Relaxed structures from a DFT study of these cases:
- RuO4 adsorbed on a full inhibitor layer of butylamine (bound by BuNH2 → C4H10N* + ½ H2; 5.6 per nm²) on bare TiN(100)
- the reaction RuO4 → RuO3* + O* at a full inhibitor layer of butylamine (bound by BuNH2 → C4H10N* + ½ H2; 5.6 per nm²) on bare TiN(100)
- RuO4 adsorbed on a full inhibitor layer of butylamine (bound by BuNH2 → C4H10N* + ½ H2; 5.6 per nm²), less one molecule per cell, on bare TiN(100)

They can include metastable forms and reference structures, such as a clean host or a free molecule. Learned potentials proposed many of the starting structures, and made any amorphous part.

A slab (C36H90N89O4RuTi80), relaxed in r2SCAN+rVV10 with the first 80 atoms held:
300
Lattice="13.3585 0 0 0 13.3585 0 0 0 27.5" pbc="T T F"
N 0 0 6
N 6.679 0 6
Ti 4.676 0.668 6
Ti 11.355 0.668 6
N 2.672 1.336 6
N 9.351 1.336 6
Ti 0.668 2.004 6
Ti 7.347 2.004 6
N 5.343 2.672 6
N 12.023 2.672 6
Ti 3.34 3.34 6
Ti 10.019 3.34 6
N 1.336 4.008 6
N 8.015 4.008 6
Ti 6.011 4.676 6
Ti 12.691 4.676 6
N 4.008 5.343 6
N 10.687 5.343 6
Ti 2.004 6.011 6
Ti 8.683 6.011 6
N 0 6.679 6
N 6.679 6.679 6
Ti 4.676 7.347 6
Ti 11.355 7.347 6
N 2.672 8.015 6
N 9.351 8.015 6
Ti 0.668 8.683 6
Ti 7.347 8.683 6
N 5.343 9.351 6
N 12.023 9.351 6
Ti 3.34 10.019 6
Ti 10.019 10.019 6
N 1.336 10.687 6
N 8.015 10.687 6
Ti 6.011 11.355 6
Ti 12.691 11.355 6
N 4.008 12.023 6
N 10.687 12.023 6
Ti 2.004 12.691 6
Ti 8.683 12.691 6
Ti 0 0 8.112
Ti 6.679 0 8.112
N 4.676 0.668 8.112
N 11.355 0.668 8.112
Ti 2.672 1.336 8.112
Ti 9.351 1.336 8.112
N 0.668 2.004 8.112
N 7.347 2.004 8.112
Ti 5.343 2.672 8.112
Ti 12.023 2.672 8.112
N 3.34 3.34 8.112
N 10.019 3.34 8.112
Ti 1.336 4.008 8.112
Ti 8.015 4.008 8.112
N 6.011 4.676 8.112
N 12.691 4.676 8.112
Ti 4.008 5.343 8.112
Ti 10.687 5.343 8.112
N 2.004 6.011 8.112
N 8.683 6.011 8.112
Ti 0 6.679 8.112
Ti 6.679 6.679 8.112
N 4.676 7.347 8.112
N 11.355 7.347 8.112
Ti 2.672 8.015 8.112
Ti 9.351 8.015 8.112
N 0.668 8.683 8.112
N 7.347 8.683 8.112
Ti 5.343 9.351 8.112
Ti 12.023 9.351 8.112
N 3.34 10.019 8.112
N 10.019 10.019 8.112
Ti 1.336 10.687 8.112
Ti 8.015 10.687 8.112
N 6.011 11.355 8.112
N 12.691 11.355 8.112
Ti 4.008 12.023 8.112
Ti 10.687 12.023 8.112
N 2.004 12.691 8.112
N 8.683 12.691 8.112
N 6.687 0.002 10.246
Ti 4.673 0.638 10.221
Ti 11.373 0.667 10.221
N 9.356 1.336 10.238
Ti 0.655 1.978 10.225
Ti 7.342 2.01 10.228
N 5.341 2.664 10.236
N 12.022 2.678 10.25
Ti 3.345 3.344 10.231
Ti 10.017 3.346 10.227
N 1.333 3.999 10.235
N 8.013 4.008 10.244
Ti 6.009 4.678 10.225
Ti 12.691 4.684 10.226
N 4.008 5.342 10.236
N 10.687 5.345 10.234
Ti 2.004 6.011 10.212
Ti 8.681 6.01 10.229
N -0.001 6.68 10.249
N 6.679 6.679 10.231
Ti 4.676 7.342 10.217
Ti 11.348 7.344 10.231
N 2.673 8.021 10.236
N 9.347 8.014 10.248
Ti 0.667 8.683 10.236
Ti 7.347 8.683 10.235
N 5.345 9.349 10.243
N 12.025 9.356 10.244
Ti 3.343 10.04 10.23
Ti 10.019 10.013 10.231
N 1.333 10.682 10.231
N 8.012 10.688 10.242
Ti 6 11.36 10.223
Ti 12.697 11.379 10.241
N 10.687 12.021 10.248
Ti 8.691 12.687 10.235
N 2.674 1.336 10.256
N 4.003 12.02 10.262
Ti 2.001 12.678 10.28
N 0.006 13.356 10.271
Ti 9.354 1.345 12.213
Ti 5.34 2.691 12.217
Ti 1.35 4.012 12.207
Ti 10.676 5.355 12.222
Ti 6.671 6.664 12.214
Ti 2.677 7.995 12.214
Ti 12.008 9.332 12.22
Ti 8.017 10.682 12.226
N 4.689 0.693 12.297
N 11.341 0.695 12.313
N 0.685 2.042 12.287
N 7.351 2.015 12.319
N 10.007 3.349 12.309
N 3.344 3.355 12.314
N 5.996 4.677 12.337
N 2.012 6.004 12.296
N 8.673 5.999 12.322
N 4.681 7.333 12.286
N 11.343 7.35 12.326
N 0.664 8.669 12.343
N 3.35 9.972 12.301
N 10.012 9.989 12.315
N 12.647 11.334 12.331
N 6.036 11.355 12.295
N 2.014 12.676 12.332
N 8.699 12.69 12.34
N 12.694 4.689 12.36
N 7.334 8.675 12.353
Ti 13.292 0.04 12.541
Ti 2.692 1.324 12.453
Ti 4.086 11.994 12.524
Ti 6.7 0.031 12.583
Ti 12.012 2.713 12.585
Ti 8.018 4.006 12.601
Ti 3.99 5.356 12.587
Ti 0.009 6.657 12.604
Ti 9.348 8.014 12.612
Ti 5.339 9.317 12.581
Ti 10.681 11.999 12.626
Ti 1.335 10.647 12.733
O 0.271 0.036 14.276
O 3.894 12.183 14.277
O 1.43 10.803 14.432
N 6.702 0.019 14.492
N 12.027 2.643 14.494
N 8.015 3.955 14.511
N 3.885 5.534 14.487
N 0.11 6.722 14.518
N 9.329 7.91 14.519
N 5.211 9.488 14.473
N 10.64 11.997 14.522
N 2.664 1.467 14.556
Ru 2.092 12.846 14.644
H 1.823 1.99 14.793
H 4.289 9.819 14.752
H 11.447 1.894 14.87
H 4.343 2.707 14.902
H 7.272 3.399 14.927
H 2.964 5.476 14.916
H 8.489 7.478 14.9
H 9.734 12.274 14.891
H 5.861 12.952 14.885
H 8.498 0.913 15.049
H 0.335 3.769 15.023
H 5.56 6.69 14.967
H 1.706 8.017 14.966
H 9.667 5.084 15.073
H 12.954 6.069 15.101
H 0.142 8.764 15.062
H 6.908 10.598 15.052
H 11.097 8.776 15.188
H 12.527 11.418 15.191
C 0.667 7.825 15.288
C 3.748 1.932 15.426
C 4.893 5.946 15.441
C 7.699 0.296 15.492
C 12.989 3.058 15.486
C 8.97 4.359 15.518
C 6.197 9.855 15.468
H 4.414 1.092 15.63
C 10.294 8.132 15.57
C 11.547 11.669 15.605
H 5.535 5.097 15.721
H 6.812 8.983 15.735
H 0.219 2.19 15.825
H 9.59 3.506 15.835
H 8.185 12.721 15.835
H 10.786 7.187 15.863
H 12.153 0.297 16.095
H 11.179 10.783 16.139
H 6.715 1.956 16.446
H 11.811 4.607 16.412
H 3.749 7.478 16.411
H 4.988 11.339 16.437
O 2.125 12.819 16.367
H 2.592 3.4 16.466
H 7.821 5.917 16.462
H 9.287 9.762 16.534
C 11.7 12.804 16.613
C 7.16 0.996 16.733
C 3.197 2.519 16.717
C 12.374 3.716 16.718
C 8.31 4.977 16.747
C 4.286 6.564 16.692
C 5.551 10.44 16.718
C 0.653 7.626 16.791
C 9.666 8.769 16.805
H 10.707 13.118 16.963
H 6.34 0.392 17.141
H 7.502 4.311 17.079
H 3.536 5.866 17.091
H 1.294 6.781 17.068
H 12.993 7.362 17.106
H 8.784 8.179 17.092
H 4.806 9.725 17.087
H 2.523 1.776 17.155
H 11.638 3.025 17.15
H 2.135 9.122 17.238
H 0.51 9.734 17.183
H 4.958 3.625 17.289
H 0.805 4.736 17.313
H 9.039 1.81 17.395
H 6.061 7.558 17.386
H 7.321 11.426 17.445
H 0.162 12.02 17.424
C 1.105 8.882 17.527
H 10.102 5.839 17.554
C 4.254 2.912 17.738
H 11.552 9.333 17.675
C 8.219 1.208 17.807
C 0.054 4.081 17.768
C 5.306 6.867 17.78
C 6.541 10.756 17.829
C 12.574 12.419 17.8
C 9.276 5.209 17.899
H 4.841 2.028 18.003
H 5.84 5.946 18.035
C 10.612 8.868 17.993
H 8.661 0.24 18.072
H 0.067 1.008 18.149
H 0.591 3.177 18.073
H 7.06 9.837 18.128
H 9.728 4.253 18.184
H 10.875 7.86 18.333
H 12.087 11.622 18.374
C 12.867 0.25 18.703
H 12.309 5.688 18.725
H 7.225 2.846 18.829
H 3.048 4.395 18.772
H 4.122 8.367 18.812
H 9.765 10.677 18.832
H 5.339 12.299 18.767
H 8.184 6.818 18.87
C 3.649 3.511 19.001
C 12.819 4.76 18.994
C 4.676 7.452 19.035
C 1 8.745 19.039
C 5.873 11.386 19.043
H 11.945 0.712 19.072
C 7.667 1.873 19.061
C 8.625 5.849 19.118
C 10.018 9.661 19.149
H 13.325 8.561 19.343
H 1.602 7.909 19.403
H 6.885 1.259 19.515
H 2.994 2.789 19.496
H 12.089 4.11 19.485
H 7.825 5.218 19.515
H 3.972 6.745 19.482
H 9.101 9.194 19.517
H 1.342 9.65 19.545
H 5.14 10.704 19.482
H 0.111 13.322 19.568
H 4.421 3.808 19.716
H 0.233 5.007 19.725
H 8.446 2.03 19.809
H 5.43 7.692 19.788
H 6.601 11.639 19.817
H 9.351 6.008 19.918
H 10.715 9.736 19.986

A slab (C36H90N89O4RuTi80), relaxed in r2SCAN+rVV10 with the first 80 atoms held:
300
Lattice="13.3585 0 0 0 13.3585 0 0 0 27.5" pbc="T T F"
N 0 0 6
N 6.679 0 6
Ti 4.676 0.668 6
Ti 11.355 0.668 6
N 2.672 1.336 6
N 9.351 1.336 6
Ti 0.668 2.004 6
Ti 7.347 2.004 6
N 5.343 2.672 6
N 12.023 2.672 6
Ti 3.34 3.34 6
Ti 10.019 3.34 6
N 1.336 4.008 6
N 8.015 4.008 6
Ti 6.011 4.676 6
Ti 12.691 4.676 6
N 4.008 5.343 6
N 10.687 5.343 6
Ti 2.004 6.011 6
Ti 8.683 6.011 6
N 0 6.679 6
N 6.679 6.679 6
Ti 4.676 7.347 6
Ti 11.355 7.347 6
N 2.672 8.015 6
N 9.351 8.015 6
Ti 0.668 8.683 6
Ti 7.347 8.683 6
N 5.343 9.351 6
N 12.023 9.351 6
Ti 3.34 10.019 6
Ti 10.019 10.019 6
N 1.336 10.687 6
N 8.015 10.687 6
Ti 6.011 11.355 6
Ti 12.691 11.355 6
N 4.008 12.023 6
N 10.687 12.023 6
Ti 2.004 12.691 6
Ti 8.683 12.691 6
Ti 0 0 8.112
Ti 6.679 0 8.112
N 4.676 0.668 8.112
N 11.355 0.668 8.112
Ti 2.672 1.336 8.112
Ti 9.351 1.336 8.112
N 0.668 2.004 8.112
N 7.347 2.004 8.112
Ti 5.343 2.672 8.112
Ti 12.023 2.672 8.112
N 3.34 3.34 8.112
N 10.019 3.34 8.112
Ti 1.336 4.008 8.112
Ti 8.015 4.008 8.112
N 6.011 4.676 8.112
N 12.691 4.676 8.112
Ti 4.008 5.343 8.112
Ti 10.687 5.343 8.112
N 2.004 6.011 8.112
N 8.683 6.011 8.112
Ti 0 6.679 8.112
Ti 6.679 6.679 8.112
N 4.676 7.347 8.112
N 11.355 7.347 8.112
Ti 2.672 8.015 8.112
Ti 9.351 8.015 8.112
N 0.668 8.683 8.112
N 7.347 8.683 8.112
Ti 5.343 9.351 8.112
Ti 12.023 9.351 8.112
N 3.34 10.019 8.112
N 10.019 10.019 8.112
Ti 1.336 10.687 8.112
Ti 8.015 10.687 8.112
N 6.011 11.355 8.112
N 12.691 11.355 8.112
Ti 4.008 12.023 8.112
Ti 10.687 12.023 8.112
N 2.004 12.691 8.112
N 8.683 12.691 8.112
N 0 0.001 10.232
N 6.685 0.001 10.248
Ti 4.699 0.688 10.247
Ti 11.361 0.68 10.231
N 9.342 1.34 10.245
Ti 0.655 2.012 10.229
N 12.02 2.678 10.248
Ti 3.367 3.324 10.245
Ti 10.014 3.339 10.24
N 1.343 4.005 10.248
Ti 6.006 4.646 10.249
Ti 12.684 4.686 10.232
N 4.01 5.336 10.25
N 10.683 5.343 10.237
Ti 2.009 6.008 10.228
Ti 8.683 6.015 10.231
N 6.677 6.672 10.243
N 13.356 6.671 10.249
Ti 4.673 7.337 10.228
Ti 11.349 7.349 10.235
N 2.67 8.012 10.234
N 9.347 8.015 10.244
Ti 0.652 8.638 10.22
Ti 7.337 8.69 10.228
N 5.348 9.35 10.246
N 12.023 9.352 10.237
Ti 3.374 9.998 10.214
Ti 10.017 10.006 10.23
N 1.332 10.683 10.248
N 8.016 10.689 10.236
Ti 6.011 11.361 10.224
Ti 12.647 11.373 10.225
N 4.01 12.027 10.233
N 10.68 12.024 10.25
Ti 2.021 12.731 10.208
Ti 8.693 12.691 10.232
N 2.677 1.343 10.258
Ti 7.321 2.015 10.25
N 5.342 2.671 10.278
N 8.016 4.009 10.251
Ti 13.352 0.002 12.22
Ti 9.351 1.343 12.23
Ti 1.333 4.008 12.226
Ti 10.688 5.345 12.225
Ti 6.68 6.694 12.224
Ti 2.665 8.013 12.219
Ti 12.023 9.348 12.227
Ti 1.329 10.686 12.211
Ti 8.015 10.673 12.221
Ti 4.004 12.009 12.22
N 4.685 0.628 12.31
N 11.354 0.675 12.319
N 0.667 2.01 12.313
N 7.371 2.002 12.319
N 10.022 3.343 12.339
N 6.033 4.694 12.314
N 12.685 4.673 12.34
N 2.001 6.01 12.3
N 8.691 6.032 12.313
N 11.358 7.349 12.313
N 4.676 7.356 12.304
N 7.339 8.685 12.331
N 3.317 10.015 12.346
N 10.016 10.009 12.32
N 6.016 11.353 12.312
N 1.997 12.663 12.274
N 8.69 12.685 12.319
N 3.304 3.346 12.363
N 0.668 8.683 12.366
N 12.695 11.356 12.362
Ti 5.35 2.66 12.543
Ti 2.654 1.299 12.579
Ti 12.029 2.667 12.619
Ti 8.022 4.043 12.631
Ti 4.005 5.373 12.609
Ti 0.005 6.684 12.61
Ti 9.352 8.021 12.599
Ti 5.33 9.374 12.588
Ti 10.685 12.026 12.584
Ti 6.697 13.326 12.611
N 2.652 0.893 14.441
O 5.314 2.665 14.374
N 6.859 0.023 14.505
N 12.131 2.573 14.523
N 8.12 4.187 14.519
N 4.134 5.569 14.473
N 0.065 6.583 14.514
N 9.401 8.023 14.499
N 5.313 9.473 14.493
N 10.662 12.056 14.501
H 3.599 12.361 14.457
H 1.187 11.889 14.649
H 8.812 0.709 14.79
H 5.55 7.062 14.798
H 0.556 3.573 14.944
H 9.928 5.171 14.895
H 12.782 5.919 14.941
H 11.392 2.057 14.997
H 7.28 3.933 15.042
H 3.563 4.907 15.012
H 8.698 7.451 14.961
H 1.643 7.838 15.037
H 4.484 9.112 14.96
H 11.017 9.248 14.961
H 7.003 10.577 15.009
H 9.806 11.806 14.988
H 12.439 13.023 14.976
H 2.497 1.656 15.105
C 2.967 13.01 15.105
H 6.011 13.26 15.06
H 7.555 1.868 15.215
C 7.817 0.804 15.267
C 5.127 6.192 15.324
C 13.2 2.902 15.445
C 9.2 4.526 15.422
C 10.385 8.489 15.449
C 11.752 12.287 15.422
H 5.949 5.494 15.521
C 1.035 7.037 15.489
C 6.318 9.845 15.466
C 1.748 12.211 15.538
H 12.353 11.371 15.569
H 0.416 2.002 15.71
H 9.763 3.625 15.71
H 1.743 6.233 15.739
H 11.062 7.672 15.739
H 6.939 8.977 15.737
H 2.828 10.395 15.939
H 3.604 13.209 15.972
Ru 4.779 2.672 16.125
O 3.155 3.329 16.091
H 1.083 12.896 16.071
H 12.119 4.468 16.411
H 8.221 6.169 16.418
H 9.237 10.02 16.432
C 2.068 11.018 16.431
H 3.89 7.498 16.511
H 13.187 8.471 16.538
H 1.173 10.392 16.52
H 5.279 11.429 16.479
H 10.771 0.396 16.639
C 7.918 0.389 16.731
C 12.693 3.584 16.71
C 8.711 5.224 16.685
C 4.55 6.634 16.664
C 9.754 9.092 16.7
C 5.709 10.451 16.725
O 4.897 1.096 16.837
C 0.389 7.558 16.768
C 11.289 12.8 16.778
H 8.54 12.852 16.827
O 5.923 3.728 16.901
H 3.917 5.823 17.044
H 4.871 9.818 17.044
H 6.914 0.118 17.068
H 7.92 4.607 17.122
H 13.007 6.821 17.108
H 8.974 8.408 17.057
H 11.973 2.914 17.205
H 1.206 4.54 17.165
H 10.541 12.102 17.174
H 10.563 6.136 17.328
H 6.315 7.691 17.307
H 13.13 0.337 17.441
H 9.456 1.78 17.368
H 7.812 2.384 17.486
H 2.175 8.48 17.528
H 11.543 10.007 17.475
H 7.57 11.139 17.538
C 8.431 1.496 17.643
H 1.546 2.112 17.71
C 0.431 3.98 17.697
C 9.785 5.477 17.733
C 5.61 6.955 17.708
C 10.746 9.34 17.827
C 2.544 11.426 17.821
H 3.434 12.055 17.779
C 12.404 12.959 17.801
H 6.184 6.045 17.901
C 1.384 7.816 17.891
C 6.689 10.592 17.881
H 12.945 12.01 17.89
H 10.281 4.53 17.975
H 11.238 8.396 18.082
H 1.879 6.876 18.154
H 7.044 9.599 18.178
H 1.769 11.995 18.341
C 1.076 2.8 18.414
H 0.001 4.662 18.44
H 2.783 10.555 18.433
H 8.67 7.01 18.794
H 4.432 8.384 18.849
H 5.739 12.306 18.808
H 0.288 9.397 18.898
H 9.61 10.877 18.866
H 0.337 2.25 19.002
C 9.203 6.08 19.006
C 5.014 7.471 19.01
H 11.377 0.99 19.113
C 8.371 1.095 19.11
H 1.862 3.139 19.092
C 0.738 8.426 19.126
C 10.099 9.923 19.076
C 6.087 11.306 19.082
C 11.897 0.031 19.17
H 8.916 0.165 19.292
H 7.334 0.936 19.413
H 4.343 6.728 19.449
H 8.485 5.394 19.462
H 13.305 7.78 19.516
H 9.335 9.248 19.47
H 5.231 10.755 19.479
H 11.194 12.659 19.576
H 9.979 6.298 19.743
H 5.788 7.697 19.747
H 8.797 1.863 19.759
H 12.718 0.136 19.881
H 1.468 8.577 19.924
H 10.836 10.089 19.865
H 6.817 11.415 19.887

A slab (C36H90N89Ti80), relaxed in r2SCAN+rVV10 with the first 80 atoms held:
295
Lattice="13.3585 0 0 0 13.3585 0 0 0 27.5" pbc="T T F"
N 0 0 6
N 6.679 0 6
Ti 4.676 0.668 6
Ti 11.355 0.668 6
N 2.672 1.336 6
N 9.351 1.336 6
Ti 0.668 2.004 6
Ti 7.347 2.004 6
N 5.343 2.672 6
N 12.023 2.672 6
Ti 3.34 3.34 6
Ti 10.019 3.34 6
N 1.336 4.008 6
N 8.015 4.008 6
Ti 6.011 4.676 6
Ti 12.691 4.676 6
N 4.008 5.343 6
N 10.687 5.343 6
Ti 2.004 6.011 6
Ti 8.683 6.011 6
N 0 6.679 6
N 6.679 6.679 6
Ti 4.676 7.347 6
Ti 11.355 7.347 6
N 2.672 8.015 6
N 9.351 8.015 6
Ti 0.668 8.683 6
Ti 7.347 8.683 6
N 5.343 9.351 6
N 12.023 9.351 6
Ti 3.34 10.019 6
Ti 10.019 10.019 6
N 1.336 10.687 6
N 8.015 10.687 6
Ti 6.011 11.355 6
Ti 12.691 11.355 6
N 4.008 12.023 6
N 10.687 12.023 6
Ti 2.004 12.691 6
Ti 8.683 12.691 6
Ti 0 0 8.112
Ti 6.679 0 8.112
N 4.676 0.668 8.112
N 11.355 0.668 8.112
Ti 2.672 1.336 8.112
Ti 9.351 1.336 8.112
N 0.668 2.004 8.112
N 7.347 2.004 8.112
Ti 5.343 2.672 8.112
Ti 12.023 2.672 8.112
N 3.34 3.34 8.112
N 10.019 3.34 8.112
Ti 1.336 4.008 8.112
Ti 8.015 4.008 8.112
N 6.011 4.676 8.112
N 12.691 4.676 8.112
Ti 4.008 5.343 8.112
Ti 10.687 5.343 8.112
N 2.004 6.011 8.112
N 8.683 6.011 8.112
Ti 0 6.679 8.112
Ti 6.679 6.679 8.112
N 4.676 7.347 8.112
N 11.355 7.347 8.112
Ti 2.672 8.015 8.112
Ti 9.351 8.015 8.112
N 0.668 8.683 8.112
N 7.347 8.683 8.112
Ti 5.343 9.351 8.112
Ti 12.023 9.351 8.112
N 3.34 10.019 8.112
N 10.019 10.019 8.112
Ti 1.336 10.687 8.112
Ti 8.015 10.687 8.112
N 6.011 11.355 8.112
N 12.691 11.355 8.112
Ti 4.008 12.023 8.112
Ti 10.687 12.023 8.112
N 2.004 12.691 8.112
N 8.683 12.691 8.112
N 0 0.002 10.236
Ti 4.683 0.662 10.227
Ti 11.361 0.683 10.231
N 9.35 1.337 10.238
Ti 0.655 2.009 10.228
Ti 7.343 2 10.24
N 5.344 2.671 10.238
Ti 3.335 3.329 10.231
Ti 10.013 3.341 10.235
N 1.335 4.009 10.236
Ti 6.01 4.674 10.236
Ti 12.689 4.688 10.231
N 10.684 5.345 10.237
Ti 2.018 6.009 10.23
Ti 8.683 6.014 10.232
N 6.678 6.677 10.239
Ti 4.673 7.337 10.234
Ti 11.347 7.352 10.232
N 2.672 8.015 10.235
Ti 0.655 8.645 10.222
Ti 7.331 8.683 10.234
N 12.024 9.353 10.238
Ti 3.378 10.002 10.223
Ti 10.018 10.003 10.229
N 8.015 10.684 10.238
Ti 6.015 11.365 10.227
Ti 12.651 11.373 10.228
N 4.007 12.02 10.235
Ti 2.018 12.731 10.226
Ti 8.699 12.685 10.226
N 6.685 13.356 10.248
N 2.672 1.343 10.251
N 12.02 2.68 10.251
N 8.013 4.006 10.259
N 4.009 5.337 10.253
N -0.001 6.674 10.253
N 9.345 8.015 10.251
N 5.348 9.35 10.257
N 1.335 10.688 10.252
N 10.684 12.024 10.253
Ti 0.001 0.012 12.226
Ti 9.349 1.335 12.222
Ti 5.341 2.66 12.223
Ti 1.328 4.009 12.216
Ti 10.686 5.347 12.223
Ti 6.673 6.681 12.224
Ti 2.675 8.004 12.221
Ti 12.02 9.354 12.228
Ti 1.332 10.689 12.217
Ti 8.019 10.676 12.22
Ti 4.007 12.024 12.223
N 4.681 0.658 12.279
N 11.362 0.685 12.315
N 0.668 2.011 12.308
N 3.329 3.333 12.336
N 10.019 3.34 12.334
N 6.009 4.671 12.34
N 12.69 4.683 12.337
N 2.016 6.005 12.316
N 8.685 6.022 12.329
N 4.671 7.334 12.326
N 11.356 7.351 12.311
N 7.334 8.682 12.341
N 10.017 10.012 12.321
N 6.018 11.358 12.338
N 8.69 12.682 12.303
N 7.341 1.987 12.362
N 0.673 8.692 12.354
N 3.323 10.015 12.355
N 12.693 11.359 12.382
N 2.006 12.69 12.363
Ti 2.678 1.336 12.558
Ti 12.019 2.681 12.586
Ti 8.019 4.017 12.591
Ti 4.011 5.338 12.6
Ti 0.001 6.698 12.574
Ti 9.35 8.02 12.588
Ti 5.33 9.367 12.588
Ti 10.682 12.032 12.563
Ti 6.688 13.335 12.571
N 2.871 1.324 14.488
N 12.144 2.695 14.509
N 8.097 4.093 14.514
N 4.013 5.284 14.532
N 0.081 6.716 14.499
N 9.413 8.054 14.503
N 5.244 9.383 14.52
N 10.55 12.182 14.484
N 6.64 13.267 14.503
H 0.5 3.843 14.762
H 3.733 12.789 14.788
H 9.841 5.161 14.912
H 1.578 8.109 14.872
H 4.361 9.067 14.913
H 10.983 9.358 14.901
H 9.625 12.129 14.902
H 6.109 12.51 14.925
H 1.254 12.614 14.874
H 3.055 2.201 14.962
H 7.286 3.752 15.02
H 3.189 4.879 14.969
H 12.805 6.101 15.001
H 8.719 7.499 14.997
H 12.267 13.249 15.001
H 7.766 1.541 15.121
H 11.469 2.165 15.053
H 5.786 6.226 15.074
H 7.033 10.207 15.191
C 3.116 0.176 15.331
C 13.266 3.098 15.326
C 6.881 0.977 15.443
H 6.047 1.712 15.443
C 9.144 4.48 15.429
C 1.052 7.293 15.397
C 10.39 8.59 15.422
H 0.589 2.254 15.505
C 5.016 5.585 15.527
C 11.561 12.53 15.451
C 6.222 9.564 15.564
H 9.758 3.614 15.735
H 1.836 6.567 15.662
H 11.105 7.813 15.735
H 12.174 11.653 15.731
H 6.714 8.611 15.833
C 1.832 12.837 15.778
H 5.545 4.673 15.857
H 2.761 10.916 16.026
H 3.719 0.458 16.205
H 1.232 0.183 16.364
H 10.417 0.694 16.448
H 12.201 4.592 16.432
H 8.037 6.056 16.387
H 13.208 8.744 16.434
H 9.207 10.118 16.358
H 3.992 7.224 16.463
C 12.86 3.743 16.647
H 1.121 11.002 16.646
H 5.21 11.161 16.591
C 2.062 11.56 16.577
C 8.612 5.169 16.68
C 0.439 7.853 16.677
C 9.756 9.219 16.66
C 10.98 13.146 16.717
C 4.444 6.272 16.762
C 5.622 10.172 16.829
C 7.084 0.494 16.872
H 1.285 4.91 16.906
H 7.868 13.084 16.876
H 13.086 7.115 17.074
H 9.005 8.522 17.054
H 4.764 9.557 17.137
H 10.244 12.45 17.139
H 6.166 0.001 17.22
H 2.041 2.525 17.164
H 12.252 3.03 17.22
H 7.891 4.497 17.163
H 3.623 5.653 17.152
H 10.39 6.254 17.218
H 12.761 0.809 17.336
H 2.23 8.845 17.341
H 11.509 10.243 17.372
H 8.416 2.05 17.507
C 0.686 4.204 17.493
H 6.256 7.157 17.498
C 9.688 5.552 17.686
H 7.459 10.89 17.669
C 12.027 0.121 17.769
C 7.463 1.614 17.83
H 6.72 2.418 17.76
C 1.466 8.174 17.753
C 10.754 9.548 17.76
H 10.273 4.662 17.945
C 5.461 6.501 17.87
C 1.577 3.069 17.99
H 1.99 7.254 18.03
H 11.297 8.637 18.031
C 6.608 10.279 17.983
C 2.593 11.826 17.981
H 3.527 12.389 17.957
H 12.582 12.569 18.026
H 5.946 5.551 18.12
H 7.016 9.284 18.199
H 0.312 4.771 18.352
H 2.786 10.9 18.525
H 0.999 2.346 18.573
H 2.378 3.447 18.629
H 1.87 12.41 18.558
H 8.517 7.057 18.726
H 10.86 1.638 18.79
H 0.363 9.752 18.758
H 9.577 11.064 18.786
H 4.347 8.051 18.902
C 11.427 0.733 19.027
C 9.111 6.168 18.954
C 0.847 8.801 18.995
C 10.111 10.137 19.009
C 4.846 7.105 19.125
H 5.622 11.872 19.075
C 7.572 1.141 19.273
C 6.003 10.864 19.25
H 8.27 0.305 19.355
H 0.084 8.143 19.422
H 9.387 9.442 19.441
H 10.742 0.035 19.513
H 8.454 5.461 19.466
H 6.604 0.798 19.646
H 4.097 6.434 19.555
H 5.17 10.256 19.608
H 9.896 6.464 19.653
H 12.198 1.002 19.753
H 1.595 8.989 19.768
H 10.858 10.36 19.774
H 7.924 1.935 19.935
H 5.602 7.298 19.89
H 6.743 10.925 20.052
